Relaxed point defects in HfLi2O3 (C2/c)

Each is one defect in a periodic cell, named by the atoms that it adds and removes. Nearby atoms may have rearranged, and its site needn't be the most stable one. Unless it was free, the lattice is the bulk crystal's, which may come from another functional.

One O vacancy (Hf42Li84O125, charge +1, atomic moments summing to 0.4 μB), loosely relaxed in r2SCAN:
251
Lattice="12.7811 0 -4.9056 -0.7992 0 14.8717 5.991 -13.4508 4.983" pbc="T T T"
O 13.232 -3.804 -2.483
O 10.408 -2.23 -2.432
O 7.57 -0.67 -2.377
O 12.945 -0.654 -2.352
Hf 13.914 -5.3 -1.175
Li 11.239 -3.796 -1.197
Li 8.547 -2.156 -1.197
Hf 5.862 -0.814 -1.21
Hf 11.231 -0.805 -1.187
O 14.886 -9.635 0.002
O 9.379 -6.719 0.04
O 12.204 -5.151 -0.012
O 6.688 -2.236 0.038
O 4.15 -0.662 -0.045
O 9.523 -0.667 -0.026
O 17.432 -11.201 0.062
O 11.915 -8.291 0.117
O 14.744 -6.724 0.069
O 9.228 -3.805 0.112
O 12.061 -2.231 0.05
Li 2.165 -0.671 1.242
Hf 18.247 -12.635 1.312
Li 15.558 -11.29 1.303
Li 12.892 -9.644 1.281
Hf 15.569 -8.154 1.319
Hf 10.205 -8.14 1.277
Li 7.523 -6.795 1.274
Li 12.89 -6.798 1.293
Li 4.84 -5.155 1.271
Li 10.222 -5.151 1.269
Hf 2.157 -3.661 1.254
Hf 7.522 -3.661 1.276
Hf 12.885 -3.653 1.291
Li 4.839 -2.316 1.263
Li 10.201 -2.313 1.286
Li 7.504 -0.674 1.284
O 5.816 -3.808 2.449
O 16.543 -12.767 2.481
O 13.696 -11.209 2.538
O 8.5 -8.281 2.452
O 13.847 -8.29 2.477
O 5.67 -6.719 2.517
O 11.031 -6.716 2.528
O 11.18 -3.8 2.46
O 2.988 -2.234 2.494
O 8.343 -2.237 2.523
O 10.879 -9.635 2.592
O 16.219 -9.639 2.637
O 2.84 -5.153 2.563
O 8.207 -5.156 2.594
O 13.575 -5.148 2.6
O 5.524 -0.66 2.567
O 10.879 -0.668 2.595
Li 6.473 -11.145 3.722
Hf 9.164 -9.794 3.731
Li 11.893 -8.271 3.731
Li 3.796 -6.631 3.713
Li 9.217 -6.607 3.7
Li 3.807 -3.8 3.742
Li 1.134 -2.171 3.728
Li 6.499 -2.158 3.746
Hf 3.819 -0.812 3.731
Li 9.17 -12.776 3.756
Li 14.528 -12.777 3.788
Li 11.84 -11.141 3.754
Li 17.203 -11.098 3.771
Hf 14.506 -9.801 3.782
Li 6.461 -8.275 3.789
Li 14.526 -6.625 3.78
Hf 6.501 -5.291 3.752
Hf 11.865 -5.285 3.767
Li 9.17 -3.797 3.771
Li 11.85 -2.157 3.769
Hf 9.171 -0.811 3.76
O 7.477 -9.608 4.943
O 10.161 -5.159 4.934
O 4.785 -5.148 4.918
O 2.115 -0.673 4.906
O 7.461 -0.661 4.928
O 10.008 -11.19 4.996
O 15.342 -11.206 5.035
O 12.81 -9.624 4.959
O 7.273 -6.728 5.046
O 12.699 -6.709 5.012
O 1.814 -3.804 5.035
O 4.647 -2.231 4.977
O 9.996 -2.238 5.005
O 7.178 -12.768 5.055
O 12.532 -12.768 5.079
O 17.903 -12.766 5.108
O 4.511 -8.302 5.072
O 9.884 -8.277 5.06
O 15.232 -8.298 5.082
O 7.176 -3.806 5.067
O 12.54 -3.799 5.079
Li 5.504 -9.732 6.099
Li 10.977 -9.648 6.144
Li 5.374 -6.68 6.104
Hf 10.823 -12.622 6.241
Li 8.142 -11.255 6.221
Hf 8.258 -8.116 6.19
Li 10.916 -6.754 6.248
Li 2.758 -5.154 6.229
Li 13.527 -5.145 6.249
Hf 10.823 -3.661 6.241
Hf 5.464 -3.642 6.225
Li 2.781 -2.323 6.209
Li 8.153 -2.309 6.237
Li 0.101 -0.676 6.206
Li 5.516 -0.666 6.191
Hf 16.188 -12.628 6.267
Li 13.515 -11.294 6.261
Li 16.118 -9.654 6.337
Hf 13.533 -8.127 6.258
Li 8.067 -5.151 6.313
Li 10.813 -0.673 6.258
O 9.119 -12.76 7.418
O 14.479 -12.771 7.436
O 6.279 -11.153 7.433
O 11.822 -8.275 7.405
O 3.76 -3.804 7.389
O 9.123 -3.801 7.419
O 0.932 -2.234 7.443
O 11.655 -11.189 7.48
O 17.025 -11.203 7.508
O 8.762 -9.589 7.548
O 3.616 -6.724 7.461
O 8.919 -6.711 7.516
O 14.356 -6.715 7.5
O 6.153 -5.151 7.532
O 11.509 -5.162 7.548
O 6.3 -2.23 7.465
O 11.659 -2.241 7.489
O 3.47 -0.671 7.532
O 8.835 -0.659 7.54
O 14.207 -9.629 7.561
Li 7.141 -12.821 8.712
Li 12.495 -12.758 8.723
Li 9.86 -11.152 8.727
Hf 12.483 -9.765 8.724
Li 12.491 -6.639 8.738
Hf 4.441 -5.291 8.698
Hf 9.817 -5.28 8.731
Li 1.762 -3.794 8.687
Li 7.116 -3.771 8.725
Li 12.505 -3.799 8.718
Li 9.804 -2.154 8.719
Li 4.444 -2.149 8.706
Hf 1.749 -0.816 8.693
Hf 7.128 -0.803 8.708
Li 17.825 -12.766 8.766
Li 15.163 -11.123 8.752
Hf 7.142 -9.865 8.769
Li 9.712 -8.272 8.788
Li 15.156 -8.275 8.767
Li 7.168 -6.525 8.824
Li 4.212 -8.279 8.879
O 5.413 -9.602 9.826
O 10.775 -9.631 9.888
O 16.146 -9.629 9.92
O 5.268 -6.708 9.946
O 13.462 -5.151 9.908
O 2.734 -5.15 9.865
O 8.099 -5.139 9.893
O 2.581 -2.234 9.934
O 0.042 -0.665 9.85
O 5.415 -0.668 9.872
O 10.778 -0.664 9.896
O 10.494 -12.765 10.023
O 15.849 -12.768 10.049
O 7.957 -11.227 9.952
O 13.315 -11.193 9.967
O 7.794 -8.294 9.984
O 13.167 -8.278 10.034
O 10.621 -6.717 9.971
O 5.12 -3.8 10.007
O 10.486 -3.801 10.036
O 7.95 -2.23 9.952
Hf 8.802 -12.656 11.216
Hf 14.14 -12.617 11.213
Li 6.079 -11.328 11.247
Li 11.468 -11.274 11.205
Li 16.817 -11.274 11.222
Li 8.779 -9.645 11.232
Li 14.136 -9.633 11.214
Hf 6.094 -8.139 11.18
Hf 11.459 -8.141 11.206
Li 3.417 -6.772 11.208
Li 8.792 -6.776 11.226
Li 14.142 -6.791 11.218
Li 11.453 -5.153 11.221
Li 6.067 -5.143 11.217
Hf 3.412 -3.655 11.174
Hf 8.774 -3.649 11.202
Li 0.726 -2.32 11.167
Li 6.092 -2.309 11.186
Li 11.46 -2.32 11.205
Li 3.395 -0.672 11.185
Li 8.773 -0.669 11.198
O 4.391 -8.288 12.341
O 1.705 -3.804 12.343
O 7.075 -12.773 12.357
O 12.435 -12.764 12.381
O 17.79 -12.769 12.408
O 9.604 -11.201 12.433
O 9.747 -8.291 12.368
O 15.116 -8.28 12.398
O 6.93 -6.722 12.421
O 7.068 -3.801 12.367
O 4.235 -2.235 12.42
O 14.966 -11.195 12.457
O 6.777 -9.639 12.474
O 12.141 -9.632 12.513
O 12.282 -6.719 12.451
O 4.101 -5.149 12.481
O 9.458 -5.149 12.505
O 1.411 -0.665 12.467
Li 2.385 -2.161 13.649
Hf -0.293 -0.816 13.635
Li 10.435 -12.766 13.69
Li 15.808 -12.763 13.69
Li 7.751 -11.132 13.673
Li 13.11 -11.129 13.692
Hf 5.07 -9.774 13.657
Hf 10.433 -9.78 13.679
Hf 15.784 -9.775 13.696
Li 7.754 -8.281 13.665
Li 13.105 -8.28 13.702
Li 5.068 -6.639 13.669
Li 10.435 -6.635 13.684
Hf 2.394 -5.29 13.656
Hf 7.749 -5.295 13.673
Li 5.066 -3.796 13.667
O 8.723 -9.634 14.845
O 6.042 -5.154 14.841
O 5.895 -11.199 14.899
O 11.252 -11.206 14.923
O 3.219 -6.717 14.896
O 0.532 -2.237 14.88
O 8.424 -12.77 14.98
O 13.791 -12.765 15.004
O 5.754 -8.285 14.967
O 3.07 -3.801 14.962
Hf 6.711 -12.629 16.138
Li 9.406 -11.29 16.136
Li 6.721 -9.634 16.135
Hf 4.05 -8.139 16.139
Hf 12.077 -12.635 16.165
O 10.369 -12.773 17.334
O 7.538 -11.201 17.386
O 4.72 -9.631 17.45
